Relaxed point defects in KTeNbO6 (P41)

Each is one defect in a periodic cell, named by the atoms that it adds and removes. Nearby atoms may have rearranged, and its site needn't be the most stable one. Unless it was free, the lattice is the bulk crystal's, which may come from another functional.

One O vacancy (K8Nb8O47Te8), relaxed in r2SCAN:
71
Lattice="7.2804 7.2804 0 0 14.5608 0 14.5608 14.5608 10.3084" pbc="T T T"
Nb 3.565 16.264 0.06
O 1.753 9.11 0.627
K 1.273 12.767 0.784
O 1.838 16.035 0.845
K 1.856 5.837 1.016
O 4.13 10.501 1.195
O 6.848 17.777 1.225
O 3.997 7.708 1.326
O 6.845 7.705 1.259
O 6.907 10.429 1.335
O 4.067 17.726 1.267
O 4.176 14.922 1.368
O 6.983 15.008 1.39
O 5.479 5.556 1.902
O 5.661 12.828 1.966
Te 5.41 7.356 2.518
Nb 5.491 10.971 2.485
Nb 5.398 18.241 2.499
Te 5.536 14.602 2.638
O 5.392 9.1 3.251
O 5.552 16.394 3.27
K 9.223 16.744 3.394
K 9.193 23.2 3.565
O 11.281 18.742 3.745
O 11.316 11.4 3.834
O 11.309 14.183 3.812
O 6.795 6.99 3.873
O 6.836 18.705 3.852
O 11.444 21.499 3.894
O 6.763 11.319 4.019
O 6.897 14.202 3.992
O 8.97 20.187 4.418
O 8.968 12.709 4.605
Nb 10.861 12.8 5.035
Nb 10.835 20.003 5.062
Te 14.482 27.34 5.106
Te 14.451 19.974 5.241
O 12.7 12.829 5.78
O 12.67 20.023 5.891
K 13.118 16.5 5.981
K 13.13 23.757 6.048
O 10.343 18.582 6.277
O 10.578 11.222 6.443
O 10.337 21.465 6.428
O 14.883 25.963 6.361
O 10.371 14.014 6.538
O 14.874 18.618 6.538
O 14.822 28.708 6.458
O 14.797 21.367 6.571
O 16.206 23.507 7.04
O 16.038 16.31 7.208
Nb 16.517 18.172 7.586
Nb 16.324 25.398 7.612
Te 16.295 29.036 7.739
Te 16.292 21.754 7.78
O 16.395 27.231 8.334
O 16.25 19.95 8.447
K 12.614 13.278 8.556
K 12.561 20.57 8.636
O 17.721 24.956 8.878
O 17.639 22.144 9.04
O 14.907 24.971 8.979
O 17.694 29.492 8.963
O 14.898 22.129 9.102
O 14.949 29.189 9.102
O 17.419 17.65 9.161
O 20.003 23.472 9.588
O 20.028 30.798 9.664
Te 14.625 16.37 10.228
Nb 18.219 23.707 10.212
Te 21.811 30.944 10.294
